Relaxed structures from a DFT study of interstitial O near the interface of SiO2 on Si(110)

They can include metastable forms and reference structures, such as a clean host or a free molecule. Learned potentials proposed many of the starting structures, and made any amorphous part.

A periodic cell (H12O147Si304, charge +1, net moment 1 μB), relaxed in HSE06:
463
Lattice="10.8886 11.5491 0 -10.8886 11.5491 0 -0.1241 0.8352 31.0585" pbc="T T T"
Si 1.537 4.097 0.547
Si -9.371 11.865 0.634
Si 1.514 11.865 0.644
Si 1.525 15.64 0.554
Si -2.924 17.636 0.646
Si -2.93 6.084 0.659
Si 2.876 6.053 0.684
Si 1.443 7.9 0.691
Si -8.153 9.868 0.734
Si 2.73 9.867 0.734
Si -2.957 13.717 0.654
Si 7.933 13.72 0.655
Si 2.866 17.595 0.69
Si 1.447 19.453 0.689
Si -2.827 9.931 0.819
Si 8.075 9.934 0.819
Si -7.973 13.751 0.792
Si 2.917 13.75 0.797
Si -4.202 8.036 0.878
Si 6.696 8.041 0.868
Si -4.26 11.768 0.852
Si 6.641 11.768 0.871
Si -4.21 15.689 0.866
Si 6.674 15.687 0.876
Si -1.375 2.203 2.45
Si 0.035 4.12 2.441
Si 0.03 15.665 2.448
Si 0.016 0.297 2.501
Si -1.367 6.04 2.463
Si 0.014 11.845 2.511
Si -1.38 13.748 2.455
Si -1.366 17.589 2.457
Si -0.006 7.957 2.563
Si -1.345 9.907 2.627
Si -0.002 19.505 2.56
Si -1.337 21.455 2.627
Si 4.077 6.041 2.705
Si -6.889 9.881 2.717
Si 3.999 9.881 2.716
Si 4.069 17.586 2.71
Si -5.508 7.989 2.793
Si 5.388 7.994 2.784
Si -5.54 11.798 2.781
Si 5.348 11.797 2.79
Si -6.824 13.757 2.807
Si 4.059 13.754 2.814
Si -5.482 15.672 2.796
Si 5.4 15.669 2.804
Si 1.291 4.126 4.477
Si -2.699 6.039 4.466
Si 1.299 7.96 4.539
Si -9.592 11.828 4.51
Si 1.294 11.825 4.519
Si -2.703 13.741 4.462
Si 8.188 13.744 4.457
Si 1.287 15.672 4.482
Si -2.698 17.589 4.461
Si 1.3 19.508 4.537
Si 2.656 6.042 4.559
Si -4.058 7.965 4.61
Si 6.833 7.967 4.604
Si -8.255 9.893 4.591
Si -2.707 9.894 4.561
Si 2.635 9.892 4.593
Si 8.185 9.896 4.558
Si -4.066 11.815 4.585
Si 6.826 11.816 4.589
Si -8.253 13.753 4.623
Si 2.631 13.75 4.629
Si -4.047 15.669 4.606
Si 6.84 15.668 4.611
Si 2.652 17.588 4.565
Si -1.388 2.192 6.42
Si -0.039 4.122 6.424
Si -1.392 6.044 6.431
Si -1.39 13.736 6.427
Si -0.044 15.667 6.426
Si -1.392 17.593 6.429
Si -0.035 0.27 6.452
Si 4.059 6.038 6.459
Si -5.467 7.962 6.496
Si -0.035 7.961 6.475
Si 5.425 7.964 6.491
Si -6.833 9.891 6.473
Si -1.384 9.887 6.495
Si 4.058 9.892 6.475
Si -5.468 11.819 6.477
Si -0.038 11.814 6.46
Si 5.424 11.819 6.481
Si -6.831 13.747 6.492
Si 4.057 13.744 6.493
Si -5.459 15.666 6.485
Si 5.429 15.665 6.493
Si 4.057 17.584 6.462
Si -0.036 19.51 6.471
Si -1.38 21.44 6.489
Si 1.337 4.118 8.349
Si 8.132 13.741 8.348
Si 1.334 15.661 8.347
Si -2.762 6.043 8.356
Si 2.704 6.039 8.382
Si -4.125 7.962 8.424
Si 1.345 7.963 8.387
Si 6.769 7.966 8.416
Si -8.187 9.888 8.399
Si -2.765 9.884 8.4
Si 2.705 9.887 8.403
Si 8.13 9.889 8.393
Si -9.545 11.816 8.369
Si -4.121 11.811 8.397
Si 1.339 11.809 8.378
Si 6.774 11.815 8.399
Si -8.19 13.743 8.402
Si -2.761 13.735 8.355
Si 2.695 13.737 8.399
Si -4.115 15.663 8.401
Si 6.773 15.664 8.409
Si -2.763 17.59 8.354
Si 2.7 17.582 8.383
Si 1.346 19.509 8.38
Si -1.387 2.191 10.264
Si -0.033 4.122 10.267
Si -1.392 6.047 10.27
Si 4.058 6.041 10.309
Si -0.022 7.963 10.309
Si 5.417 7.965 10.343
Si -6.84 9.882 10.331
Si -1.395 9.875 10.311
Si 4.055 9.886 10.334
Si -10.916 11.814 10.286
Si -5.483 11.807 10.312
Si -0.036 11.8 10.297
Si 5.414 11.809 10.316
Si -6.837 13.737 10.322
Si -1.394 13.726 10.276
Si 4.052 13.733 10.312
Si -5.477 15.662 10.312
Si -0.041 15.657 10.262
Si 5.409 15.661 10.323
Si -1.391 17.589 10.267
Si 4.05 17.584 10.312
Si -0.024 19.507 10.298
Si -1.376 21.433 10.294
Si -5.481 7.959 10.35
Si 1.322 4.128 12.194
Si -2.749 6.045 12.194
Si 2.692 6.047 12.222
Si 1.327 7.965 12.248
Si -8.215 9.88 12.246
Si -2.749 9.865 12.24
Si 8.165 9.882 12.217
Si -9.566 11.808 12.218
Si -4.113 11.785 12.216
Si 1.317 11.795 12.228
Si 6.801 11.794 12.21
Si -8.22 13.742 12.221
Si -2.763 13.717 12.2
Si 2.67 13.723 12.208
Si 8.138 13.738 12.185
Si -4.099 15.66 12.209
Si 1.319 15.655 12.181
Si 6.784 15.669 12.226
Si -2.746 17.59 12.194
Si 2.674 17.581 12.22
Si 1.319 19.507 12.236
Si -4.132 7.954 12.285
Si 6.79 7.974 12.262
Si 2.692 9.885 12.259
Si -1.372 2.191 14.083
Si -0.031 4.121 14.116
Si -1.401 6.051 14.115
Si 4.081 6.067 14.124
Si -5.521 11.784 14.095
Si 5.441 11.792 14.12
Si -6.827 13.725 14.108
Si -1.387 13.704 14.11
Si 4.108 13.701 14.055
Si -0.048 15.638 14.094
Si -5.487 15.661 14.099
Si 5.403 15.653 14.132
Si -1.383 17.599 14.109
Si 4.02 17.569 14.147
Si -0.027 23.365 14.144
Si -5.521 7.953 14.217
Si -0.017 7.952 14.19
Si 5.421 7.99 14.191
Si -6.887 9.871 14.193
Si -1.405 9.857 14.176
Si 4.04 9.891 14.2
Si -0.037 11.784 14.161
Si -0.032 19.521 14.172
Si -1.392 21.44 14.157
Si 1.46 4.102 15.943
Si 1.44 15.511 15.901
Si -2.837 6.05 15.975
Si 2.751 6.036 16.046
Si -2.854 9.873 16.043
Si 8.091 9.917 16.048
Si -4.198 11.784 16.01
Si 6.783 11.854 16.043
Si -2.806 13.686 15.988
Si 2.843 13.657 15.99
Si 8.197 13.757 16.006
Si -4.11 15.65 15.99
Si 6.769 15.64 16.037
Si -2.818 17.622 15.968
Si 1.36 11.827 16.062
Si -9.567 11.851 16.078
Si -8.114 13.713 16.054
Si 2.63 17.544 16.057
Si 1.291 19.51 16.13
Si 1.315 7.935 16.154
Si -4.239 7.958 16.204
Si 6.697 8.004 16.183
Si -8.235 9.891 16.151
Si 2.677 9.868 16.152
O 0.554 15.136 17.278
Si 0.168 4.233 17.834
Si -1.405 5.959 17.79
Si -1.27 2.391 17.895
Si -1.489 9.949 17.926
Si -1.484 17.823 17.853
Si 4.09 5.938 17.992
Si -0.211 7.965 17.988
Si -5.476 11.747 17.987
Si -0.009 11.781 17.985
Si 5.454 11.785 17.986
Si -1.745 13.387 18.045
Si -6.755 13.714 17.996
Si 4.123 13.716 17.977
Si -5.362 15.598 17.952
Si 5.451 15.645 17.995
Si 3.974 17.477 17.973
Si -0.144 19.685 18.019
Si -1.457 21.628 17.951
Si -0.037 23.477 18.012
Si 3.98 9.968 18.141
Si -5.675 7.904 18.181
Si 5.279 7.936 18.161
Si -6.962 9.947 18.164
Si -0.167 16.02 18.391
O -1.548 15.013 18.813
O -2.309 5.532 19.108
H 3.175 13.728 19.13
O 8.587 14.339 19.118
H -7.638 13.778 19.196
O -4.228 15.455 19.191
O -2.452 17.454 19.186
O 0.991 4.373 19.269
O 3.164 5.857 19.341
O -2.328 10.1 19.343
O 8.549 10.151 19.342
O -4.481 11.649 19.294
O 6.409 11.703 19.322
O 2.998 17.322 19.286
O 0.849 11.63 19.371
O -9.993 11.791 19.362
O 6.364 15.692 19.373
O -7.862 10.257 19.524
O 3.11 10.298 19.513
O -4.864 7.643 19.607
O 6.072 7.696 19.599
Si -2.782 15.947 19.635
Si -2.941 4.161 19.699
O 0.694 16.135 19.741
Si 1.911 5.329 20.201
Si -3.461 10.825 20.232
Si 0.285 7.94 20.274
Si 1.759 10.685 20.334
Si -9.169 10.794 20.337
Si 7.433 10.877 20.252
Si 0.292 19.617 20.329
Si 1.892 17.039 20.403
O 1.09 6.607 20.739
O 1.036 9.302 20.727
O 0.851 21.059 20.772
H -1.027 7.926 20.942
O 1.255 18.431 20.891
H -1.045 19.455 20.922
Si -4.798 8.168 21.131
Si 6.122 8.207 21.126
O -4.216 9.675 21.075
O 6.695 9.715 21.096
O -2.419 15.677 21.146
O -2.607 4.154 21.253
O -2.838 11.904 21.264
O 8.072 11.931 21.29
O 2.437 4.503 21.471
O 2.507 16.236 21.632
O 1.954 11.497 21.701
O -8.901 11.565 21.711
O -6.273 8.224 21.807
O 4.649 8.25 21.802
O -3.922 7.2 22.104
O -3.887 18.762 22.076
O 2.997 13.727 22.326
O -5.961 15.571 22.308
O -7.765 13.687 22.433
O 4.941 15.515 22.411
Si -7.55 15.279 22.534
Si 3.345 15.277 22.599
Si -2.163 4.616 22.715
O -4.322 13.573 22.734
Si -2.114 16.154 22.664
O -1.679 17.716 22.742
O -1.709 6.176 22.794
Si -3.231 12.39 22.76
Si 7.715 12.39 22.799
O 6.615 13.562 22.83
Si 2.054 12.556 22.917
Si -8.794 12.568 22.968
O -0.929 3.73 23.229
O -0.917 15.265 23.238
Si -2.796 7.278 23.288
Si -4.824 14.988 23.315
Si -2.767 18.812 23.265
O 0.723 1.728 23.445
Si -6.455 8.339 23.414
Si 4.471 8.366 23.408
O -2.492 8.874 23.438
O 0.657 13.201 23.414
Si 6.094 14.964 23.42
O -3.522 15.941 23.435
O -2.44 20.398 23.448
O -3.904 11.167 23.532
O -1.911 12.854 23.534
O -3.518 4.392 23.591
O 7.055 11.152 23.562
O 9.056 12.829 23.551
O -7.695 9.282 23.775
O 3.258 9.341 23.774
Si -0.676 2.312 23.97
O 4.108 6.899 24.005
O -5.077 8.928 24.04
O 5.866 8.91 24.036
Si -0.709 13.828 23.965
O 4.112 18.416 24.025
O 2.954 4.121 24.062
O 2.953 15.568 24.143
Si -3.675 9.726 24.185
Si 7.267 9.706 24.199
O 2.7 11.826 24.212
O -8.207 11.777 24.251
O 0.828 10.112 24.601
O 0.787 21.631 24.632
H 0.409 9.256 24.685
H 0.362 20.776 24.692
Si -8.505 10.271 24.769
Si 2.421 10.32 24.754
O -5.522 14.882 24.779
O -3.019 18.358 24.816
O -3.044 6.86 24.851
O 5.382 14.828 24.875
Si -6.964 15.39 25.339
Si 3.941 15.342 25.414
Si 3.612 6.726 25.542
O -0.779 2.556 25.573
O -0.795 14.066 25.568
Si 3.623 18.244 25.565
O 2.009 6.963 25.655
O -3.294 9.964 25.732
O 2.019 18.478 25.674
O 7.634 9.925 25.753
O -0.593 7.167 25.944
O -0.583 18.677 25.937
O -1.816 4.896 26.144
O 4.037 5.267 26.099
Si -2.073 6.489 26.098
O -1.82 16.412 26.13
O 4.047 16.79 26.134
Si -2.065 18.007 26.083
O -8.011 10.029 26.295
O 2.899 10.081 26.287
H -4.214 12.284 26.29
H 6.729 12.267 26.252
O -7.586 14.258 26.293
O -6.512 7.856 26.38
O 4.368 7.883 26.36
O 3.321 14.225 26.376
Si 0.815 7.044 26.739
Si 0.819 18.568 26.749
Si -1.421 3.453 26.757
Si -4.11 10.91 26.78
Si 6.813 10.903 26.771
Si -1.423 14.975 26.755
O -5.568 10.286 26.971
O 5.347 10.296 26.954
Si -6.804 9.286 27.077
Si 4.097 9.313 27.064
O -2.758 7.041 27.447
O -2.749 14.346 27.444
O 8.142 14.362 27.439
O -2.759 18.577 27.421
O 1.394 12.848 27.614
O -9.479 12.86 27.583
O 0.89 5.775 27.702
O 1.029 8.319 27.692
Si -8.207 13.843 27.717
O 0.89 17.306 27.723
O 1.017 19.851 27.692
Si 2.669 13.818 27.781
O -0.389 3.595 27.996
O -0.388 15.126 27.989
O -3.382 10.877 28.218
O 7.52 10.894 28.221
O -1.003 12.022 28.381
O 9.904 12.033 28.372
O 2.2 3.642 28.477
O -1.185 9.425 28.525
O 2.187 15.17 28.533
O -1.179 20.987 28.526
Si 0.817 4.463 28.613
O -7.018 8.905 28.636
O 3.888 8.925 28.623
O -7.116 13.054 28.614
Si 0.803 15.997 28.634
O -3.527 4.956 28.727
O 3.747 13.019 28.684
O -3.501 16.508 28.725
Si -3.48 6.552 28.801
Si -10.305 12.123 28.758
Si 0.559 12.115 28.784
Si -3.424 14.914 28.805
Si 7.453 14.911 28.8
Si -3.473 18.105 28.787
O -4.985 7.144 28.88
Si 0.376 9.18 28.875
Si -1.945 10.804 28.899
Si 8.959 10.822 28.899
O -4.944 14.405 28.893
O 5.938 14.379 28.886
O -4.981 18.693 28.865
Si 0.382 20.735 28.866
O 1.146 22.161 28.922
O 1.13 10.61 28.954
Si -6.131 7.995 29.646
Si 4.767 8.006 29.632
Si -6.076 13.615 29.712
Si 4.819 13.603 29.738
O -2.605 6.977 30.11
O -2.574 14.481 30.125
O 8.303 14.483 30.123
O -2.602 18.54 30.095
O 0.587 4.846 30.166
O -10.168 12.872 30.187
O 0.687 12.87 30.21
O 0.556 16.386 30.183
O 0.495 8.501 30.332
O 0.502 20.066 30.327
O 3.757 7.022 30.429
O 3.753 18.551 30.44
O -2.06 10.879 30.501
O 8.842 10.902 30.501
O -5.362 12.449 30.57
O 5.539 12.441 30.592
O -5.378 8.985 30.67
O 5.528 8.992 30.655
H -7.333 10.706 30.653
H 3.551 10.703 30.655
O -6.89 14.581 30.719
O 4.02 14.584 30.745
H -5.297 16.576 30.796
H 5.591 16.579 30.803

A periodic cell (H12O147Si304), relaxed in HSE06:
463
Lattice="10.8886 11.5491 0 -10.8886 11.5491 0 -0.1241 0.8352 31.0585" pbc="T T T"
Si 1.533 4.092 0.547
Si 1.525 15.639 0.542
Si -9.373 11.864 0.641
Si 1.511 11.861 0.643
Si -2.953 13.713 0.644
Si 2.871 6.046 0.694
Si -2.928 6.084 0.654
Si 1.443 7.897 0.693
Si -8.157 9.865 0.735
Si 2.73 9.865 0.738
Si 7.931 13.713 0.655
Si -2.927 17.633 0.657
Si 2.868 17.592 0.691
Si 1.444 19.447 0.692
Si -2.828 9.929 0.817
Si 8.064 9.932 0.823
Si -4.26 11.767 0.848
Si -7.969 13.748 0.786
Si 2.912 13.748 0.791
Si -4.204 8.034 0.872
Si 6.689 8.036 0.876
Si 6.627 11.767 0.859
Si -4.209 15.684 0.869
Si 6.677 15.685 0.872
Si 0.032 4.118 2.442
Si -1.381 13.75 2.45
Si 0.03 15.667 2.442
Si 0.016 0.299 2.509
Si -1.38 2.202 2.453
Si -1.367 6.041 2.462
Si 0.013 11.847 2.511
Si -1.366 17.59 2.463
Si -0.006 7.959 2.563
Si -1.346 9.909 2.626
Si -0.004 19.508 2.564
Si -1.343 21.459 2.63
Si 4.076 6.04 2.711
Si -6.889 9.883 2.717
Si 3.997 9.882 2.721
Si 4.071 17.588 2.711
Si -5.507 7.992 2.789
Si 5.384 7.994 2.792
Si -5.539 11.8 2.78
Si 5.345 11.8 2.787
Si -6.825 13.758 2.805
Si 4.058 13.758 2.809
Si -5.481 15.671 2.8
Si 5.403 15.671 2.803
Si 1.289 4.128 4.479
Si -2.698 6.043 4.466
Si 1.298 7.964 4.541
Si -9.592 11.832 4.517
Si 1.294 11.831 4.519
Si -2.701 13.747 4.46
Si 8.186 13.747 4.462
Si 1.287 15.677 4.48
Si -2.697 17.593 4.467
Si 1.3 19.514 4.541
Si 2.655 6.045 4.564
Si -4.057 7.97 4.608
Si 6.833 7.972 4.61
Si -8.252 9.898 4.595
Si -2.705 9.9 4.561
Si 2.634 9.897 4.599
Si 8.184 9.901 4.564
Si -4.065 11.821 4.586
Si 6.822 11.821 4.59
Si -8.252 13.757 4.625
Si 2.634 13.757 4.629
Si -4.047 15.673 4.612
Si 6.839 15.672 4.613
Si 2.653 17.593 4.566
Si -1.388 2.197 6.424
Si -0.039 4.127 6.426
Si -1.391 6.051 6.433
Si -1.388 13.747 6.424
Si -0.04 15.677 6.429
Si -1.39 17.602 6.433
Si -0.033 0.277 6.46
Si 4.059 6.045 6.462
Si -5.463 7.971 6.496
Si -0.034 7.969 6.478
Si 5.425 7.972 6.496
Si -6.83 9.9 6.478
Si -1.381 9.898 6.494
Si 4.056 9.9 6.482
Si -5.464 11.828 6.482
Si -0.035 11.825 6.463
Si 5.423 11.827 6.486
Si -6.829 13.755 6.496
Si 4.058 13.754 6.5
Si -5.457 15.675 6.495
Si 5.431 15.674 6.497
Si 4.058 17.594 6.464
Si -0.033 19.519 6.477
Si -1.38 21.448 6.495
Si 1.338 4.126 8.351
Si 2.704 6.049 8.383
Si -2.758 6.052 8.36
Si -4.119 7.974 8.422
Si 1.345 7.973 8.391
Si 6.769 7.977 8.422
Si -8.182 9.899 8.406
Si -2.76 9.899 8.399
Si 2.704 9.899 8.412
Si 8.13 9.9 8.401
Si -9.542 11.825 8.378
Si -4.116 11.826 8.403
Si 1.343 11.825 8.382
Si 6.771 11.825 8.407
Si 8.133 13.748 8.353
Si -8.187 13.753 8.407
Si -2.755 13.75 8.352
Si 2.699 13.752 8.411
Si -4.112 15.676 8.413
Si 1.337 15.676 8.355
Si 6.776 15.674 8.414
Si -2.759 17.603 8.358
Si 2.704 17.597 8.387
Si 1.346 19.523 8.39
Si -1.387 2.198 10.269
Si -0.03 4.128 10.27
Si -1.387 6.056 10.276
Si 4.059 6.054 10.307
Si -5.471 7.975 10.349
Si -0.022 7.978 10.313
Si 5.416 7.98 10.349
Si -6.83 9.899 10.338
Si -1.384 9.898 10.306
Si 4.052 9.9 10.349
Si -10.912 11.823 10.298
Si -5.475 11.825 10.321
Si -0.027 11.823 10.302
Si 5.411 11.823 10.326
Si -1.387 13.75 10.269
Si 4.052 13.749 10.332
Si -6.833 13.751 10.327
Si -5.473 15.677 10.331
Si -0.031 15.679 10.275
Si 5.413 15.674 10.33
Si -1.387 17.607 10.271
Si 4.058 17.6 10.313
Si -0.019 19.527 10.313
Si -1.382 21.449 10.309
Si 1.331 4.133 12.193
Si -2.745 6.056 12.2
Si 2.686 6.062 12.211
Si -2.737 9.899 12.229
Si 8.155 9.903 12.233
Si -9.556 11.817 12.229
Si -4.1 11.815 12.225
Si 1.319 11.819 12.241
Si 6.778 11.815 12.235
Si -8.208 13.748 12.232
Si -2.748 13.749 12.191
Si 2.671 13.748 12.235
Si 8.135 13.744 12.189
Si -4.102 15.682 12.239
Si 1.326 15.683 12.203
Si 6.785 15.677 12.236
Si -2.744 17.609 12.194
Si 2.692 17.602 12.224
Si 1.335 19.528 12.249
Si -4.105 7.983 12.272
Si 1.327 7.983 12.252
Si 6.787 7.988 12.268
Si -8.19 9.9 12.264
Si 2.69 9.904 12.279
Si -1.366 2.193 14.08
Si -0.029 4.124 14.107
Si -1.389 6.061 14.116
Si 4.066 6.084 14.109
Si -5.463 11.818 14.14
Si 5.402 11.828 14.148
Si -6.81 13.734 14.119
Si -1.378 13.75 14.094
Si 4.052 13.744 14.132
Si -5.498 15.685 14.14
Si -0.034 15.678 14.12
Si 5.406 15.665 14.145
Si -1.386 17.614 14.105
Si 4.074 17.615 14.129
Si -5.477 7.987 14.202
Si -0.032 7.984 14.185
Si 5.415 7.998 14.194
Si -6.845 9.904 14.21
Si -1.4 9.892 14.164
Si 4.036 9.899 14.229
Si -0.031 11.816 14.173
Si -0.018 19.53 14.183
Si -1.386 21.445 14.164
Si -0.018 23.37 14.156
Si 1.462 4.102 15.927
Si -2.807 6.048 15.986
Si 2.678 6.088 15.987
Si -2.813 9.885 16.049
Si 8.075 9.907 16.039
Si 6.787 11.857 16.038
Si 8.208 13.749 16.003
Si -2.743 13.784 15.984
Si 6.787 15.642 16.042
Si 1.417 15.673 15.976
Si -2.817 17.609 15.959
Si 2.708 17.613 16.027
Si -4.102 11.844 16.052
Si 1.354 11.836 16.089
Si -9.549 11.86 16.09
Si -8.096 13.724 16.064
Si 2.751 13.735 16.077
Si -4.147 15.678 16.052
Si 1.311 19.529 16.142
Si -4.193 7.977 16.186
Si 1.276 7.977 16.155
Si 6.71 7.981 16.17
Si -8.21 9.909 16.16
Si 2.686 9.887 16.197
Si 0.181 4.143 17.826
Si -1.372 5.884 17.802
Si -1.422 17.606 17.804
Si -1.26 2.31 17.898
Si 3.957 6.023 17.929
Si -1.46 14.13 17.923
Si 0.114 15.847 17.87
Si -1.469 21.541 17.936
Si -0.192 7.88 18.039
Si -1.474 9.83 17.952
Si 0.092 11.534 18.05
Si -5.42 11.8 17.997
Si 5.475 11.802 17.986
Si -6.745 13.744 18.018
Si 4.122 13.726 18.001
Si 5.461 15.649 17.997
Si -5.497 15.736 18.009
Si 4.031 17.522 17.962
Si -0.19 19.569 17.99
Si -0.039 23.379 18.015
Si 5.305 7.916 18.139
Si -5.619 7.937 18.154
Si 4.063 9.949 18.169
Si -6.901 9.987 18.153
O -0.799 12.795 18.553
O -2.594 14.605 18.98
O -2.299 5.477 19.109
O 8.596 14.283 19.113
O -2.375 17.298 19.125
H -7.663 13.723 19.194
H 3.232 13.729 19.198
O 1.032 4.238 19.251
O 3.006 5.983 19.273
O -2.338 10.07 19.34
O 8.549 10.118 19.333
O 1.083 11.235 19.29
O -4.437 11.692 19.31
O 6.439 11.719 19.317
O 0.959 15.925 19.296
O 3.103 17.453 19.314
O -10.033 11.623 19.381
O 6.375 15.653 19.376
O -4.675 15.995 19.428
O -7.768 10.305 19.53
O -4.82 7.665 19.587
O 6.079 7.662 19.587
Si -2.93 4.106 19.694
O 3.375 10.181 19.665
Si -3.084 15.961 19.698
Si 1.885 5.26 20.177
Si -3.436 10.833 20.237
Si 7.439 10.855 20.241
Si 1.895 16.885 20.209
Si 0.341 7.849 20.331
Si -9.129 10.682 20.342
Si 0.288 19.491 20.281
Si 1.955 10.473 20.402
O 1.055 20.839 20.744
O 0.936 6.409 20.794
O 1.312 9.054 20.813
O 1.06 18.146 20.772
H -1.035 19.496 20.928
H -0.962 8.022 20.999
Si -4.784 8.181 21.112
Si 6.13 8.181 21.11
O -4.218 9.693 21.078
O 6.679 9.699 21.074
O -2.589 4.094 21.247
O -2.652 15.817 21.221
O -2.795 11.87 21.295
O 8.089 11.889 21.297
O 2.548 4.464 21.399
O 2.469 16.052 21.455
O 1.968 11.387 21.725
O -8.955 11.479 21.724
O -6.262 8.228 21.787
O 4.664 8.206 21.806
O -3.919 7.2 22.086
O -3.862 18.763 22.076
O 3.044 13.621 22.316
O -5.92 15.499 22.348
O 4.92 15.479 22.336
O -7.788 13.631 22.38
Si -7.513 15.215 22.504
Si 3.324 15.201 22.499
Si -2.177 4.587 22.706
Si -2.17 16.158 22.703
O -1.721 6.147 22.778
Si -3.19 12.351 22.786
Si 7.705 12.369 22.79
O -4.261 13.549 22.787
O 6.609 13.546 22.792
O -1.678 17.703 22.841
Si -8.819 12.525 22.943
Si 2.062 12.485 22.91
O -0.957 15.207 23.149
O -0.949 3.711 23.251
Si -2.799 7.255 23.274
Si -2.768 18.822 23.288
O 0.703 1.699 23.424
Si -6.447 8.333 23.391
Si 4.48 8.331 23.407
O -2.48 8.847 23.439
O 0.68 13.187 23.383
Si -4.794 14.945 23.382
Si 6.064 14.947 23.363
O -3.897 11.137 23.548
O -2.441 20.411 23.458
O -3.553 4.381 23.556
O 7.023 11.147 23.561
O -1.869 12.771 23.585
O 9.033 12.809 23.567
O -3.514 15.912 23.591
O -7.678 9.287 23.761
O 3.256 9.296 23.771
Si -0.695 13.81 23.931
Si -0.687 2.285 23.971
O 2.951 4.058 24.026
O 4.12 6.867 24.012
O -5.068 8.895 24.041
O 5.86 8.896 24.049
O 2.917 15.55 24.036
O 4.092 18.413 23.994
Si -3.666 9.695 24.188
Si 7.256 9.706 24.203
O -8.225 11.769 24.247
O 2.675 11.774 24.234
H 0.423 9.164 24.613
O 0.82 10.034 24.611
H 0.383 20.732 24.622
O 0.791 21.597 24.631
O -3.046 6.832 24.839
Si -8.502 10.257 24.759
Si 2.411 10.262 24.756
O -5.544 14.811 24.82
O 5.332 14.813 24.81
O -3.056 18.403 24.848
Si -6.993 15.342 25.325
Si 3.882 15.325 25.325
Si 3.607 6.692 25.54
O -0.768 14.109 25.532
Si 3.591 18.237 25.527
O -0.774 2.529 25.578
O 2.004 6.952 25.646
O 1.992 18.505 25.642
O -3.284 9.924 25.738
O 7.626 9.938 25.756
O -0.595 7.144 25.936
O -0.602 18.705 25.942
O -1.82 4.874 26.139
O 4 5.222 26.085
Si -2.076 6.468 26.086
O -1.821 16.436 26.129
O 3.978 16.764 26.066
Si -2.082 18.029 26.089
O -8.004 10.014 26.285
O 2.895 10.029 26.289
H -4.215 12.248 26.275
H 6.679 12.259 26.279
O -7.641 14.23 26.285
O 3.262 14.214 26.302
O -6.529 7.821 26.37
O 4.366 7.832 26.381
Si 0.813 7.029 26.733
Si -1.413 14.992 26.728
Si 0.807 18.585 26.735
Si -1.419 3.434 26.754
Si -4.105 10.878 26.773
Si 6.793 10.891 26.782
O -5.559 10.245 26.966
O 5.34 10.253 26.968
Si -6.805 9.257 27.063
Si 4.091 9.269 27.07
O -2.759 7.028 27.436
O 8.143 14.347 27.441
O -2.735 14.352 27.424
O -2.76 18.585 27.442
O -9.494 12.842 27.602
O 1.391 12.84 27.607
O 0.896 5.758 27.694
O 1.02 8.299 27.694
Si -8.224 13.826 27.723
Si 2.664 13.819 27.735
O 0.895 17.313 27.697
O 1.016 19.853 27.696
O -0.392 3.585 27.997
O -0.383 15.133 27.97
O -3.382 10.865 28.215
O 7.507 10.883 28.229
O -1.002 12.014 28.379
O 9.89 12.022 28.383
O 2.194 3.624 28.492
O -1.186 9.417 28.528
O 2.194 15.173 28.493
O -1.188 20.976 28.533
Si 0.814 4.454 28.614
O -7.02 8.884 28.626
O 3.876 8.897 28.632
O -7.115 13.047 28.61
O 3.763 13.038 28.63
Si 0.813 16.003 28.607
O -3.504 4.951 28.733
O -3.499 16.501 28.727
Si -3.473 6.547 28.796
Si -10.322 12.112 28.777
Si 0.561 12.107 28.778
Si -3.415 14.906 28.789
Si 7.463 14.905 28.802
Si -3.473 18.097 28.8
O -4.982 7.129 28.877
Si 0.375 9.17 28.872
O 1.131 10.6 28.945
Si -1.945 10.797 28.897
Si 8.946 10.809 28.904
O -4.934 14.39 28.88
O 5.943 14.391 28.889
O -4.983 18.678 28.883
Si 0.373 20.726 28.875
O 1.132 22.154 28.946
Si -6.129 7.984 29.64
Si 4.762 7.99 29.644
Si -6.071 13.611 29.703
Si 4.811 13.608 29.716
O -2.602 6.983 30.104
O -2.571 14.473 30.115
O 8.309 14.472 30.126
O -2.601 18.531 30.107
O 0.583 4.847 30.164
O -10.188 12.868 30.202
O 0.692 12.861 30.205
O 0.574 16.388 30.159
O 0.498 8.498 30.332
O 0.495 20.052 30.334
O 3.756 7.003 30.443
O 3.757 18.546 30.443
O -2.062 10.877 30.499
O 8.833 10.888 30.507
O -5.361 12.446 30.567
O 5.526 12.445 30.578
O -5.375 8.981 30.659
O 5.518 8.983 30.663
H -7.338 10.703 30.653
H 3.551 10.703 30.658
O -6.885 14.577 30.712
O 4 14.578 30.723
H -5.297 16.576 30.8
H 5.591 16.572 30.802
